Relaxed structures from a DFT study of these cases:
- a 2-atom Co cluster on Si(100)-(2×1), with one NH2 and one H on each dimer, and every NH2 on the same side of the row
- a single Co adatom on Si(100)-(2×1), with one NH2 and one H on each dimer, and every NH2 on the same side of the row
- a 3-atom Co cluster on Si(100)-(2×1), with one NH2 and one H on each dimer, and every NH2 on the same side of the row

They can include metastable forms and reference structures, such as a clean host or a free molecule. Learned potentials proposed many of the starting structures, and made any amorphous part.

A slab (Co3H28N4Si56, net moment 1 μB), relaxed in rev-vdW-DF2 with the first 32 atoms held:
91
Lattice="10.8715 0 0 0 10.8715 0 0 0 29.7" pbc="T T F"
H 0.806 0.806 2.006
H 6.239 0.804 2
H 1.912 1.912 2.006
H 7.35 1.914 2
H 3.524 3.524 2.006
H 8.957 3.522 2
H 4.63 4.63 2.006
H 10.068 4.632 2
H 0.804 6.239 2
H 6.242 6.242 2.006
H 7.348 7.348 2.006
H 1.914 7.35 2
H 3.522 8.957 2
H 8.959 8.959 2.006
H 4.632 10.068 2
H 10.066 10.066 2.006
Si 0 0 2.928
Si 5.436 0 2.928
Si 2.718 2.718 2.928
Si 8.154 2.718 2.928
Si 0 5.436 2.928
Si 5.436 5.436 2.928
Si 2.718 8.154 2.928
Si 8.154 8.154 2.928
Si 4.077 1.359 4.287
Si 9.513 1.359 4.287
Si 1.359 4.077 4.287
Si 6.795 4.077 4.287
Si 4.077 6.795 4.287
Si 9.513 6.795 4.287
Si 1.359 9.513 4.287
Si 6.795 9.513 4.287
Si 5.472 2.703 5.637
Si 8.162 5.423 5.646
Si 2.738 10.832 5.627
Si 8.131 0.026 5.674
Si 10.856 2.75 5.672
Si 2.685 5.458 5.656
Si 0.009 8.152 5.664
Si 5.424 8.158 5.658
Si 1.371 1.327 6.918
Si 4.088 4.058 6.925
Si 6.792 6.782 6.973
Si 9.501 9.51 6.982
Si 6.795 1.391 7.109
Si 9.482 4.099 7.104
Si 1.339 6.819 7.072
Si 4.077 9.51 7.073
Si 2.913 2.491 8.21
Si 10.863 0.034 8.28
Si 5.4 5.433 8.285
Si 8.125 8.16 8.318
Si 8.114 2.775 8.546
Si 10.652 5.586 8.523
Si 2.674 8.271 8.501
Si 5.452 10.849 8.474
Si 1.555 4.151 9.044
Co 1.767 6.358 9.34
Si 4.089 6.739 9.736
Si 9.598 1.36 9.752
Si 6.626 4.165 9.834
Si 6.847 9.458 9.797
Si 1.275 9.693 9.832
Si 9.325 6.912 9.936
Si 4.214 1.216 10.058
Co 2.652 2.81 10.458
Si 0.504 2.401 10.926
Co 0.753 4.708 11.027
Si 3.044 5.003 10.959
Si 10.346 8.736 11.045
Si 8.646 10.461 11.028
Si 4.9 3.183 11.136
Si 7.489 5.985 11.092
Si 5.796 7.706 11.055
Si 2.239 0.541 11.169
H 9.648 3.412 12.349
N 10.67 3.402 12.262
N 2.073 5.539 12.397
H 7.856 5.593 12.505
H 10.728 8.393 12.467
H 2.485 0.069 12.58
H 5.356 2.975 12.559
H 2.062 6.543 12.606
N 8.306 0.128 12.667
N 5.235 8.088 12.676
H 7.501 0.743 12.793
H 4.598 8.882 12.759
H 0.21 3.353 13.198
H 2.186 5.016 13.27
H 5.938 8.143 13.413
H 8.315 10.296 13.405
